Relaxed structures from a DFT study of these cases:
- the reaction O-H* + Ru(PhEt)(Et-chd) → O-Ru(Et-chd)(PhEt·H)* (Ru(PhEt)(Et-chd) = (1-ethyl-1,4-cyclohexadiene)(ethylbenzene)ruthenium) on methylated amorphous SiO2 (a model of SiOCH), with 2.8 Si-CH3 and 1.4 OH per nm²
- the reaction Ru(PhEt)(Et-chd) → Ru(PhEt)* + Et-chd (Ru(PhEt)(Et-chd) = (1-ethyl-1,4-cyclohexadiene)(ethylbenzene)ruthenium) on methylated amorphous SiO2 (a model of SiOCH), with 2.8 Si-CH3 and 1.4 OH per nm²
- the reaction O-H* + Ru(PhEt)(Et-chd) → O-Ru(PhEt)(Et-chd·H)* (Ru(PhEt)(Et-chd) = (1-ethyl-1,4-cyclohexadiene)(ethylbenzene)ruthenium) on methylated amorphous SiO2 (a model of SiOCH), with 2.8 Si-CH3 and 1.4 OH per nm²
- (1-ethyl-1,4-cyclohexadiene)(ethylbenzene)ruthenium adsorbed on methylated amorphous SiO2 (a model of SiOCH), with 2.8 Si-CH3 and 1.4 OH per nm²

They can include metastable forms and reference structures, such as a clean host or a free molecule. Learned potentials proposed many of the starting structures, and made any amorphous part.

A slab (C20H42O56RuSi29), relaxed in r2SCAN+rVV10 with the first 34 atoms held:
148
Lattice="12.0481 0 0 -0.1842 12.0409 0 0 0 35" pbc="T T F"
H 6.495 8.504 6
H 1.397 2.37 6.221
H 5.891 4.253 6.189
H 11.44 11.547 6.236
O 0.269 11.59 6.618
O 0.771 2.226 6.933
O 8.161 3.645 7.092
H 10.634 4.226 7.212
Si 6.606 3.958 7.436
Si 6.571 8.685 7.449
Si 0.771 0.764 7.654
O 7.192 10.182 7.744
H 2.94 4.14 7.884
Si 9.444 3.98 8.027
O 5.941 2.668 8.148
O 7.549 7.546 8.092
O 5.076 8.57 8.086
O 2.237 0.405 8.21
O 6.488 5.182 8.481
O 9.145 0.083 8.704
O 11.695 0.874 8.784
O 9.067 5.368 8.81
O 3.884 10.753 8.875
O 9.703 2.679 8.951
Si 7.654 6.183 8.968
Si 7.948 10.878 9
Si 3.326 0.06 9.346
Si 10.2 1.178 9.301
Si 4.285 9.267 9.312
O 8.806 9.659 9.647
O 2.968 8.441 9.835
O 6.863 11.426 10.101
O 5.329 9.28 10.562
O 2.308 11.819 10.685
Si 3.011 4.297 9.333
O 2.995 5.892 9.475
O 4.474 1.165 9.665
Si 5.369 2.517 9.672
O 4.382 3.748 9.989
O 1.801 3.595 10.157
O 7.297 6.474 10.509
Si 2.844 7.025 10.586
O 6.54 2.638 10.813
O 10.322 1.081 10.905
Si 9.2 9.482 11.214
O 1.408 6.802 11.31
O 10.674 10.037 11.481
O 11.732 3.241 11.557
O 4.137 7.029 11.581
Si 1.301 3.313 11.675
O 9.016 7.968 11.721
Si 7.089 11.465 11.714
Si 10.475 2.31 11.949
O 9.052 3.141 11.896
Si 7.667 7.094 11.946
Si 4.969 8.398 11.915
Si 7.579 2.413 12.044
Si 2.008 0.301 12.127
O 7.923 0.846 12.056
O 8.176 10.353 12.1
O 1.986 1.933 12.222
O 0.312 11.854 12.317
O 6.408 7.973 12.518
O 1.676 4.576 12.65
O 5.862 11.258 12.746
Si 1.148 6.12 12.769
Si 11.452 10.612 12.772
O 3.973 9.241 12.865
O 7.969 5.945 13.013
O 0.332 9.367 13.219
O 2.735 11.607 13.249
O 10.785 1.786 13.434
O 11.685 6.139 13.367
O 7.071 2.752 13.548
H 9.234 3.912 13.74
O 1.923 7.159 13.769
Si 3.354 10.276 13.947
O 10.459 11.222 13.917
Si 1.132 8.489 14.322
Si 5.966 11.236 14.411
Si 10.328 0.678 14.531
O 9.183 4.312 14.619
Si 8.475 5.784 14.554
H 7.045 9.094 14.724
H 8.27 10.355 14.727
O 8.764 0.968 14.791
O 6.226 0.714 14.936
Si 7.387 1.844 14.907
Si 11.243 6.551 14.922
O 9.651 6.874 14.893
O 2.264 9.498 14.874
O 4.525 10.708 14.949
H 1.073 2.405 15.136
C 7.264 10.11 15.056
H 3.093 0.912 15.196
O 0.007 7.932 15.34
H 6.227 5.399 15.436
H 2.268 3.659 15.464
C 7.074 6.027 15.716
H 6.747 7.069 15.679
C 1.861 2.702 15.833
H 11.383 4.275 15.828
O 11.046 0.883 15.953
C 2.896 1.611 15.997
C 11.714 5.264 16.138
H 7.238 10.126 16.149
H 11.984 0.741 16.162
H 0.749 5.247 16.274
C 7.299 2.744 16.501
H 6.388 3.339 16.58
H 8.164 3.379 16.671
H 7.349 5.802 16.747
H 0.464 10.423 16.739
H 4.774 1.238 17.013
C 3.853 1.809 17.02
H 11.267 5.487 17.11
H 2.933 10.176 17.057
H 7.262 1.985 17.288
C 1.346 2.736 17.259
H 3.96 4.013 17.253
H 0.294 2.904 17.461
C 0.948 10.861 17.604
C 3.743 3.088 17.819
C 2.347 10.693 17.804
Ru 2.15 0.833 17.88
H 4.904 10.819 18.133
C 2.303 2.951 18.285
H 11.192 11.757 18.393
C 0.201 11.584 18.55
H 4.416 3.07 18.681
H 1.377 5.483 18.901
C 3.001 11.173 18.972
C 4.474 10.911 19.135
H 3.052 5.352 19.436
H 5.261 0.914 19.505
C 1.914 3.507 19.625
H 4.599 9.928 19.606
C 1.044 0.121 19.66
C 2.03 5.033 19.652
H 0.887 3.211 19.86
H 6.308 11.749 19.912
C 2.248 11.931 19.892
C 5.238 11.962 19.929
H 0.484 0.733 20.355
H 2.556 3.082 20.406
H 1.754 5.437 20.628
H 2.901 0.319 20.768
H 4.929 11.988 20.975

A slab (C20H42O56RuSi29), relaxed in r2SCAN+rVV10 with the first 34 atoms held:
148
Lattice="12.0481 0 0 -0.1842 12.0409 0 0 0 35" pbc="T T F"
H 6.495 8.504 6
H 1.397 2.37 6.221
H 5.891 4.253 6.189
H 11.44 11.547 6.236
O 0.269 11.59 6.618
O 0.771 2.226 6.933
O 8.161 3.645 7.092
H 10.634 4.226 7.212
Si 6.606 3.958 7.436
Si 6.571 8.685 7.449
Si 0.771 0.764 7.654
O 7.192 10.182 7.744
H 2.94 4.14 7.884
Si 9.444 3.98 8.027
O 5.941 2.668 8.148
O 7.549 7.546 8.092
O 5.076 8.57 8.086
O 2.237 0.405 8.21
O 6.488 5.182 8.481
O 9.145 0.083 8.704
O 11.695 0.874 8.784
O 9.067 5.368 8.81
O 3.884 10.753 8.875
O 9.703 2.679 8.951
Si 7.654 6.183 8.968
Si 7.948 10.878 9
Si 3.326 0.06 9.346
Si 10.2 1.178 9.301
Si 4.285 9.267 9.312
O 8.806 9.659 9.647
O 2.968 8.441 9.835
O 6.863 11.426 10.101
O 5.329 9.28 10.562
O 2.308 11.819 10.685
Si 3.009 4.297 9.333
O 2.995 5.891 9.475
O 4.474 1.164 9.665
Si 5.368 2.517 9.673
O 4.38 3.746 9.989
O 1.797 3.596 10.156
O 7.298 6.474 10.51
Si 2.844 7.025 10.586
O 6.539 2.639 10.813
O 10.323 1.081 10.905
Si 9.202 9.482 11.213
O 1.408 6.803 11.309
O 10.678 10.036 11.473
O 11.731 3.239 11.565
O 4.138 7.028 11.58
Si 1.301 3.314 11.675
O 9.017 7.968 11.721
Si 7.091 11.465 11.715
O 9.052 3.14 11.901
Si 7.668 7.095 11.946
Si 4.969 8.398 11.914
Si 10.475 2.306 11.953
Si 7.578 2.412 12.045
Si 2.01 0.303 12.128
O 7.926 0.846 12.052
O 8.179 10.354 12.099
O 1.989 1.935 12.22
O 0.314 11.855 12.32
O 6.409 7.973 12.518
O 1.676 4.579 12.648
O 5.865 11.26 12.75
Si 1.148 6.123 12.767
Si 11.455 10.609 12.766
O 3.972 9.243 12.861
O 7.971 5.947 13.014
O 0.336 9.365 13.212
O 2.739 11.612 13.249
O 10.783 1.778 13.439
O 11.685 6.144 13.364
O 7.068 2.746 13.549
H 9.232 3.913 13.733
O 1.924 7.159 13.769
Si 3.355 10.277 13.944
O 10.454 11.212 13.908
Si 1.133 8.49 14.319
Si 5.967 11.237 14.414
Si 10.319 0.664 14.527
O 9.185 4.31 14.614
Si 8.478 5.783 14.555
H 7.037 9.092 14.732
H 8.269 10.346 14.724
O 8.756 0.954 14.783
O 6.219 0.714 14.946
Si 7.385 1.84 14.908
Si 11.247 6.553 14.922
O 9.654 6.872 14.898
O 2.263 9.502 14.872
O 4.527 10.703 14.948
H 1.113 2.244 15.034
C 7.263 10.108 15.059
H 3.22 0.891 15.244
H 2.208 3.592 15.337
O 0.007 7.937 15.337
H 6.227 5.401 15.432
C 1.853 2.628 15.742
C 7.076 6.025 15.716
H 6.753 7.067 15.684
H 11.389 4.278 15.814
O 11.029 0.851 15.957
C 2.951 1.62 15.996
C 11.731 5.263 16.127
H 11.97 0.73 16.157
H 0.768 5.236 16.244
H 7.243 10.128 16.152
C 7.319 2.744 16.502
H 6.418 3.351 16.588
H 8.195 3.366 16.662
H 7.349 5.793 16.746
H 0.51 10.482 16.755
C 3.851 1.934 17.039
H 2.986 10.248 17.016
H 4.807 1.425 17.093
C 1.29 2.693 17.146
H 11.304 5.479 17.109
H 3.804 4.151 17.165
H 7.28 1.986 17.29
H 0.223 2.807 17.304
C 1.01 10.914 17.613
C 3.63 3.24 17.77
C 2.414 10.748 17.784
Ru 2.185 0.884 17.888
H 4.979 10.947 18.042
C 2.185 3.037 18.195
H 11.264 11.78 18.464
H 4.283 3.3 18.643
C 0.277 11.611 18.595
C 3.089 11.224 18.936
C 4.572 10.995 19.056
H 1.548 4.768 19.236
C 1.655 3.691 19.444
H 5.3 1.004 19.49
H 4.735 10.002 19.492
H 0.64 3.321 19.625
C 1.137 0.129 19.701
H 6.402 11.868 19.805
C 5.511 0 19.867
C 2.351 11.96 19.888
H 0.587 0.721 20.421
H 3.482 3.984 20.591
C 2.497 3.527 20.702
H 3.023 0.32 20.765
H 2.647 2.473 20.937
H 5.054 12.015 20.923
H 2.013 4.003 21.557

A slab (C20H42O56RuSi29), relaxed in r2SCAN+rVV10 with the first 34 atoms held:
148
Lattice="12.0481 0 0 -0.1842 12.0409 0 0 0 35" pbc="T T F"
H 6.495 8.504 6
H 1.397 2.37 6.221
H 5.891 4.253 6.189
H 11.44 11.547 6.236
O 0.269 11.59 6.618
O 0.771 2.226 6.933
O 8.161 3.645 7.092
H 10.634 4.226 7.212
Si 6.606 3.958 7.436
Si 6.571 8.685 7.449
Si 0.771 0.764 7.654
O 7.192 10.182 7.744
H 2.94 4.14 7.884
Si 9.444 3.98 8.027
O 5.941 2.668 8.148
O 7.549 7.546 8.092
O 5.076 8.57 8.086
O 2.237 0.405 8.21
O 6.488 5.182 8.481
O 9.145 0.083 8.704
O 11.695 0.874 8.784
O 9.067 5.368 8.81
O 3.884 10.753 8.875
O 9.703 2.679 8.951
Si 7.654 6.183 8.968
Si 7.948 10.878 9
Si 3.326 0.06 9.346
Si 10.2 1.178 9.301
Si 4.285 9.267 9.312
O 8.806 9.659 9.647
O 2.968 8.441 9.835
O 6.863 11.426 10.101
O 5.329 9.28 10.562
O 2.308 11.819 10.685
Si 3.009 4.297 9.333
O 2.997 5.892 9.475
O 4.475 1.164 9.665
Si 5.369 2.517 9.673
O 4.38 3.745 9.989
O 1.797 3.598 10.156
O 7.296 6.475 10.509
Si 2.845 7.025 10.585
O 6.54 2.639 10.815
O 10.323 1.08 10.905
Si 9.201 9.482 11.213
O 1.408 6.803 11.308
O 10.677 10.036 11.471
O 11.731 3.238 11.566
O 4.137 7.029 11.581
Si 1.301 3.314 11.675
O 9.017 7.967 11.721
Si 7.091 11.464 11.715
O 9.053 3.138 11.903
Si 7.667 7.095 11.946
Si 4.969 8.398 11.914
Si 10.475 2.304 11.955
Si 7.579 2.411 12.046
Si 2.01 0.304 12.127
O 7.926 0.846 12.052
O 8.178 10.352 12.1
O 1.989 1.935 12.219
O 0.314 11.855 12.318
O 6.408 7.974 12.518
O 1.676 4.578 12.649
Si 1.148 6.122 12.766
Si 11.455 10.609 12.763
O 5.866 11.261 12.751
O 3.972 9.245 12.859
O 7.967 5.945 13.012
O 0.338 9.364 13.205
O 2.739 11.615 13.25
O 10.784 1.775 13.44
O 11.684 6.144 13.361
O 7.069 2.744 13.551
H 9.234 3.913 13.734
O 1.924 7.158 13.768
Si 3.354 10.279 13.942
O 10.456 11.208 13.907
Si 1.133 8.491 14.315
Si 5.967 11.236 14.415
Si 10.323 0.66 14.53
O 9.187 4.313 14.613
Si 8.477 5.784 14.552
H 7.037 9.09 14.724
H 8.269 10.345 14.734
O 8.758 0.951 14.784
Si 7.388 1.837 14.91
Si 11.243 6.557 14.916
O 9.651 6.876 14.89
O 2.263 9.501 14.867
O 4.526 10.703 14.947
O 6.221 0.712 14.951
H 1.121 2.261 15.038
C 7.261 10.104 15.06
H 3.242 0.931 15.241
O 0.004 7.941 15.332
H 2.201 3.613 15.375
H 6.23 5.395 15.437
C 7.077 6.024 15.717
H 6.748 7.064 15.681
C 1.85 2.639 15.76
H 11.395 4.283 15.817
O 11.032 0.845 15.959
C 2.953 1.636 16.007
C 11.717 5.273 16.133
H 11.97 0.708 16.169
H 7.232 10.117 16.153
H 0.75 5.26 16.283
C 7.324 2.741 16.504
H 6.42 3.343 16.594
H 8.198 3.367 16.661
H 7.354 5.798 16.747
H 0.51 10.425 16.785
H 2.998 10.228 16.977
H 4.799 1.435 17.122
C 3.839 1.937 17.068
H 11.255 5.492 17.099
C 1.263 2.68 17.156
H 7.293 1.983 17.292
H 0.193 2.772 17.289
H 3.777 4.151 17.257
C 1.03 10.868 17.626
C 3.594 3.22 17.828
C 2.439 10.722 17.759
Ru 2.178 0.855 17.875
H 5.011 11.029 17.918
C 2.144 3.003 18.22
H 11.295 11.689 18.545
C 0.316 11.544 18.637
H 4.217 3.263 18.726
C 4.635 11.023 18.946
C 3.144 11.224 18.881
H 11.682 4.15 19.087
H 4.828 10.013 19.328
H 5.35 1.018 19.458
C 1.683 3.595 19.528
H 1.996 4.651 19.535
C 1.199 0.067 19.725
H 11.853 2.512 19.695
H 6.472 11.886 19.685
C 5.581 0.001 19.782
C 0.186 3.529 19.794
C 2.425 11.954 19.855
H 2.236 3.127 20.351
H 0.66 0.633 20.473
H 3.116 0.346 20.707
H -0.046 3.883 20.8
H 5.152 11.962 20.843

A slab (C20H42O56RuSi29), relaxed in r2SCAN+rVV10 with the first 34 atoms held:
148
Lattice="12.0481 0 0 -0.1842 12.0409 0 0 0 35" pbc="T T F"
H 6.495 8.504 6
H 1.397 2.37 6.221
H 5.891 4.253 6.189
H 11.44 11.547 6.236
O 0.269 11.59 6.618
O 0.771 2.226 6.933
O 8.161 3.645 7.092
H 10.634 4.226 7.212
Si 6.606 3.958 7.436
Si 6.571 8.685 7.449
Si 0.771 0.764 7.654
O 7.192 10.182 7.744
H 2.94 4.14 7.884
Si 9.444 3.98 8.027
O 5.941 2.668 8.148
O 7.549 7.546 8.092
O 5.076 8.57 8.086
O 2.237 0.405 8.21
O 6.488 5.182 8.481
O 9.145 0.083 8.704
O 11.695 0.874 8.784
O 9.067 5.368 8.81
O 3.884 10.753 8.875
O 9.703 2.679 8.951
Si 7.654 6.183 8.968
Si 7.948 10.878 9
Si 3.326 0.06 9.346
Si 10.2 1.178 9.301
Si 4.285 9.267 9.312
O 8.806 9.659 9.647
O 2.968 8.441 9.835
O 6.863 11.426 10.101
O 5.329 9.28 10.562
O 2.308 11.819 10.685
Si 3.02 4.296 9.329
O 3.023 5.892 9.46
O 4.473 1.162 9.661
Si 5.367 2.512 9.668
O 4.387 3.744 9.992
O 1.806 3.593 10.144
O 7.31 6.459 10.519
Si 2.85 7.02 10.572
O 6.545 2.619 10.796
O 10.331 1.095 10.905
Si 9.201 9.483 11.213
O 1.4 6.778 11.265
O 11.733 3.269 11.537
O 10.676 10.033 11.492
O 4.133 7.03 11.579
Si 1.305 3.313 11.662
O 9.022 7.968 11.718
Si 7.092 11.47 11.714
Si 10.471 2.345 11.926
O 9.04 3.161 11.865
Si 4.968 8.397 11.916
Si 7.582 2.413 12.027
Si 7.678 7.092 11.953
Si 2.005 0.289 12.135
O 7.941 0.847 12.065
O 8.167 10.346 12.095
O 1.964 1.923 12.21
O 0.318 11.822 12.352
O 6.408 7.961 12.516
O 1.709 4.573 12.631
Si 1.166 6.115 12.735
O 5.859 11.276 12.739
Si 11.407 10.621 12.808
O 3.981 9.246 12.868
O 8.012 5.975 13.047
O 2.743 11.612 13.259
O 10.762 1.848 13.422
O 11.715 6.094 13.358
O 0.203 9.363 13.369
O 7.052 2.769 13.515
O 1.937 7.191 13.696
H 9.197 3.891 13.78
O 10.352 11.282 13.868
Si 3.357 10.276 13.956
Si 1.132 8.465 14.354
Si 5.959 11.259 14.404
Si 10.307 0.746 14.512
Si 8.506 5.794 14.59
O 9.123 4.28 14.661
H 7.087 9.14 14.696
H 8.279 10.434 14.699
O 6.213 0.738 14.925
O 8.759 1.071 14.856
Si 7.343 1.9 14.903
Si 11.328 6.426 14.945
O 2.263 9.494 14.875
O 4.534 10.708 14.95
O 9.745 6.799 14.961
C 7.284 10.157 15.038
O 0.119 7.772 15.406
H 6.216 5.618 15.452
H 11.413 4.094 15.745
C 7.124 6.144 15.748
H 6.909 7.215 15.734
O 11.26 0.934 15.795
H 10.406 9.962 15.9
H 0.868 4.975 16.08
C 11.826 5.052 16.059
H 7.263 10.17 16.131
C 7.086 2.858 16.445
H 6.189 3.472 16.354
H 11.054 0.444 16.615
H 7.927 3.491 16.709
H 7.367 5.868 16.775
H 0.514 10.922 16.755
C 10.701 9.823 16.931
H 11.493 5.255 17.08
H 8.268 0.184 17.347
H 6.916 2.146 17.254
C -0.143 10.364 17.412
H 9.879 2.094 17.514
H 8.901 8.748 17.459
C 9.851 9.125 17.819
C 8.795 0.382 18.276
C 9.557 1.68 18.469
H 7.06 10.224 18.487
C 0.204 10.184 18.778
Ru 10.24 11.086 18.774
H 8.988 2.465 18.996
H 5.752 0.107 19.079
H 11.728 1.54 19.102
C 10.253 8.86 19.159
H 1.108 10.641 19.162
C 10.733 1.133 19.251
C 8.279 11.692 19.446
C 7.144 10.707 19.466
C 11.465 9.378 19.652
H 9.599 8.288 19.804
H 4.999 10.66 19.845
C 5.817 11.383 19.817
H 7.354 9.914 20.192
C 10.409 0.409 20.426
C 8.938 0.265 20.753
H 5.871 11.866 20.795
H 8.431 1.205 21.035
H 0.582 8.299 21.056
C -0.114 9.147 21.062
H 11.158 0.24 21.195
H 0.478 10.016 21.366
H 8.606 11.597 21.572
H 10.311 7.956 21.897
C 10.831 8.897 22.081
H 10.095 9.702 22.053
H 11.247 8.846 23.088

A slab (C20H42O56RuSi29), relaxed in r2SCAN+rVV10 with the first 34 atoms held:
148
Lattice="12.0481 0 0 -0.1842 12.0409 0 0 0 35" pbc="T T F"
H 6.495 8.504 6
H 1.397 2.37 6.221
H 5.891 4.253 6.189
H 11.44 11.547 6.236
O 0.269 11.59 6.618
O 0.771 2.226 6.933
O 8.161 3.645 7.092
H 10.634 4.226 7.212
Si 6.606 3.958 7.436
Si 6.571 8.685 7.449
Si 0.771 0.764 7.654
O 7.192 10.182 7.744
H 2.94 4.14 7.884
Si 9.444 3.98 8.027
O 5.941 2.668 8.148
O 7.549 7.546 8.092
O 5.076 8.57 8.086
O 2.237 0.405 8.21
O 6.488 5.182 8.481
O 9.145 0.083 8.704
O 11.695 0.874 8.784
O 9.067 5.368 8.81
O 3.884 10.753 8.875
O 9.703 2.679 8.951
Si 7.654 6.183 8.968
Si 7.948 10.878 9
Si 3.326 0.06 9.346
Si 10.2 1.178 9.301
Si 4.285 9.267 9.312
O 8.806 9.659 9.647
O 2.968 8.441 9.835
O 6.863 11.426 10.101
O 5.329 9.28 10.562
O 2.308 11.819 10.685
Si 3.011 4.297 9.331
O 3.004 5.892 9.464
O 4.473 1.164 9.664
Si 5.366 2.517 9.67
O 4.38 3.745 9.989
O 1.798 3.598 10.154
O 7.305 6.469 10.514
Si 2.848 7.022 10.578
O 6.538 2.637 10.806
O 10.32 1.084 10.905
Si 9.197 9.487 11.217
O 1.407 6.792 11.289
O 11.725 3.246 11.55
O 10.664 10.056 11.496
O 4.138 7.024 11.575
Si 1.295 3.314 11.67
O 9.019 7.972 11.722
Si 7.086 11.468 11.714
Si 10.467 2.317 11.945
O 9.041 3.146 11.894
Si 4.97 8.393 11.911
Si 7.571 2.414 12.041
Si 7.675 7.092 11.95
Si 2.007 0.298 12.13
O 7.922 0.849 12.054
O 8.166 10.351 12.102
O 1.975 1.932 12.22
O 0.317 11.843 12.337
O 6.408 7.965 12.517
O 1.673 4.573 12.648
O 5.856 11.265 12.743
Si 1.145 6.12 12.75
O 3.969 9.241 12.849
Si 11.435 10.619 12.798
O 7.991 5.954 13.025
O 11.679 6.138 13.341
O 0.282 9.357 13.259
O 2.743 11.62 13.258
O 10.774 1.801 13.432
O 7.042 2.756 13.536
H 9.215 3.888 13.742
O 1.919 7.163 13.745
Si 3.353 10.27 13.936
O 10.447 11.247 13.939
Si 1.124 8.478 14.331
Si 5.963 11.241 14.407
Si 10.307 0.707 14.539
O 9.158 4.278 14.625
Si 8.481 5.766 14.569
H 7.066 9.114 14.715
H 8.277 10.389 14.743
O 8.739 0.998 14.782
O 6.196 0.722 14.935
Si 7.354 1.859 14.903
Si 11.273 6.502 14.917
O 9.681 6.818 14.939
O 2.259 9.496 14.856
O 4.528 10.694 14.937
C 7.27 10.129 15.057
H 6.219 5.42 15.431
O 0.031 7.877 15.359
H 3.288 0.666 15.554
H 1.281 2.18 15.626
C 7.074 6.034 15.717
H 6.766 7.081 15.672
H 11.398 4.2 15.792
O 11.018 0.966 15.951
H 0.862 5.103 16.035
C 11.819 5.17 16.056
H 7.228 10.137 16.15
H 11.877 0.652 16.274
C 3.062 1.223 16.452
C 1.912 2.059 16.498
C 7.228 2.751 16.5
H 6.287 3.297 16.578
H 8.06 3.425 16.681
H 0.704 10.423 16.692
H 7.334 5.81 16.752
H 3.257 10.032 17.003
H 11.528 5.412 17.081
H 7.226 1.985 17.28
H 4.82 0.507 17.46
C 3.952 1.149 17.546
H 1.947 7.936 17.477
C 1.638 2.765 17.684
H 3.685 7.675 17.693
C 0.705 10.737 17.731
H 0.745 3.371 17.761
H 10.671 11.33 17.76
C 3.039 9.729 18.027
C 2.817 8.215 18.078
Ru 1.856 0.58 18.236
C 1.843 10.479 18.541
C 11.448 11.011 18.453
H 3.918 9.988 18.627
C 3.67 1.816 18.757
C 2.477 2.608 18.809
H 11.057 10.148 19.019
H 2.636 7.875 19.1
C 0.048 0.123 19.319
H 6.131 0.4 19.256
H 11.431 0.953 19.531
H 2.22 3.105 19.738
C 4.597 1.789 19.941
H 5.262 2.66 19.877
C 1.59 10.518 20.039
C 5.431 0.524 20.083
H 4.603 11.684 20.112
C 0.99 11.902 20.139
H 0.949 9.705 20.422
H 2.539 10.467 20.578
H 3.998 1.936 20.844
H 1.399 0.494 20.992
H 6.017 0.553 21.003

A slab (C20H42O56RuSi29), relaxed in r2SCAN+rVV10 with the first 34 atoms held:
148
Lattice="12.0481 0 0 -0.1842 12.0409 0 0 0 35" pbc="T T F"
H 6.495 8.504 6
H 1.397 2.37 6.221
H 5.891 4.253 6.189
H 11.44 11.547 6.236
O 0.269 11.59 6.618
O 0.771 2.226 6.933
O 8.161 3.645 7.092
H 10.634 4.226 7.212
Si 6.606 3.958 7.436
Si 6.571 8.685 7.449
Si 0.771 0.764 7.654
O 7.192 10.182 7.744
H 2.94 4.14 7.884
Si 9.444 3.98 8.027
O 5.941 2.668 8.148
O 7.549 7.546 8.092
O 5.076 8.57 8.086
O 2.237 0.405 8.21
O 6.488 5.182 8.481
O 9.145 0.083 8.704
O 11.695 0.874 8.784
O 9.067 5.368 8.81
O 3.884 10.753 8.875
O 9.703 2.679 8.951
Si 7.654 6.183 8.968
Si 7.948 10.878 9
Si 3.326 0.06 9.346
Si 10.2 1.178 9.301
Si 4.285 9.267 9.312
O 8.806 9.659 9.647
O 2.968 8.441 9.835
O 6.863 11.426 10.101
O 5.329 9.28 10.562
O 2.308 11.819 10.685
Si 3.017 4.298 9.33
O 3.012 5.893 9.469
O 4.473 1.164 9.661
Si 5.367 2.514 9.671
O 4.385 3.747 9.989
O 1.804 3.595 10.146
O 7.308 6.46 10.518
Si 2.848 7.024 10.58
O 6.53 2.624 10.818
O 10.327 1.089 10.902
Si 9.2 9.481 11.213
O 1.404 6.793 11.288
O 11.725 3.27 11.529
O 10.678 10.029 11.483
O 4.132 7.034 11.584
Si 1.297 3.315 11.661
O 9.019 7.968 11.719
Si 7.093 11.469 11.715
Si 10.464 2.344 11.916
O 9.037 3.164 11.855
Si 4.968 8.402 11.918
Si 7.582 2.411 12.038
Si 7.675 7.091 11.953
Si 2.003 0.295 12.132
O 7.942 0.846 12.059
O 8.171 10.348 12.097
O 1.96 1.928 12.21
O 0.314 11.828 12.332
O 6.407 7.963 12.516
O 1.69 4.573 12.637
Si 1.161 6.117 12.75
O 5.863 11.278 12.745
Si 11.433 10.605 12.788
O 3.98 9.253 12.869
O 8.004 5.969 13.043
O 0.266 9.349 13.294
O 2.734 11.618 13.259
O 10.753 1.832 13.403
O 11.703 6.117 13.361
O 7.096 2.748 13.55
O 1.934 7.169 13.736
H 9.224 3.892 13.751
O 10.404 11.239 13.889
Si 3.355 10.285 13.956
Si 1.139 8.475 14.343
Si 5.964 11.245 14.412
Si 10.354 0.713 14.497
O 9.182 4.288 14.631
Si 8.508 5.778 14.581
H 7.062 9.105 14.647
H 8.269 10.381 14.731
O 8.797 0.988 14.847
O 6.246 0.72 14.946
Si 7.405 1.851 14.917
Si 11.308 6.467 14.939
O 2.266 9.497 14.877
O 9.72 6.814 14.963
C 7.262 10.106 15.034
O 4.527 10.723 14.951
O 0.073 7.842 15.386
H 6.244 5.466 15.459
O 11.318 0.98 15.749
C 7.115 6.058 15.743
H 6.829 7.112 15.714
H 11.456 4.151 15.774
H 0.882 5.078 16.11
C 11.839 5.124 16.079
H 7.214 10.069 16.125
H 10.361 9.896 16.188
H 11.412 0.371 16.509
C 7.277 2.759 16.506
H 1.587 0.968 16.629
H 6.368 3.358 16.556
H 8.137 3.393 16.701
H 7.383 5.817 16.773
H 11.491 5.327 17.095
H 1.871 10.605 17.147
H 9.011 11.778 17.182
H 7.211 2.002 17.293
C 10.283 10.021 17.261
C 1.767 0.748 17.68
H 11.587 8.349 17.696
C 9.519 11.064 17.82
C 1.595 11.297 17.935
H 2.698 1.261 17.974
C 10.958 9.118 18.128
H 11.935 1.899 18.199
C 0.563 1.114 18.525
Ru 11.621 11.141 18.722
C 9.465 11.216 19.226
C 1.625 10.901 19.292
H 10.36 6.463 19.546
C 10.805 9.183 19.54
H 1.918 9.893 19.567
H 9.111 0.012 19.654
C 0.584 0.723 19.889
H 0.359 7.858 19.976
C 10.069 10.252 20.085
C 1.639 12.002 20.331
H 2.749 0.561 20.356
C 11.442 8.138 20.407
H 10.857 1.763 20.454
C 10.558 6.894 20.529
H 0.726 3.351 20.757
C 11.789 1.423 20.917
H 9.596 7.143 20.982
H 11.039 6.132 21.144
H 9.978 10.353 21.16
H 1.485 11.59 21.331
H 11.642 8.556 21.397
C 0.477 2.619 21.528
H 11.514 0.722 21.713
H 1.41 2.304 22
H 11.916 3.114 22.287
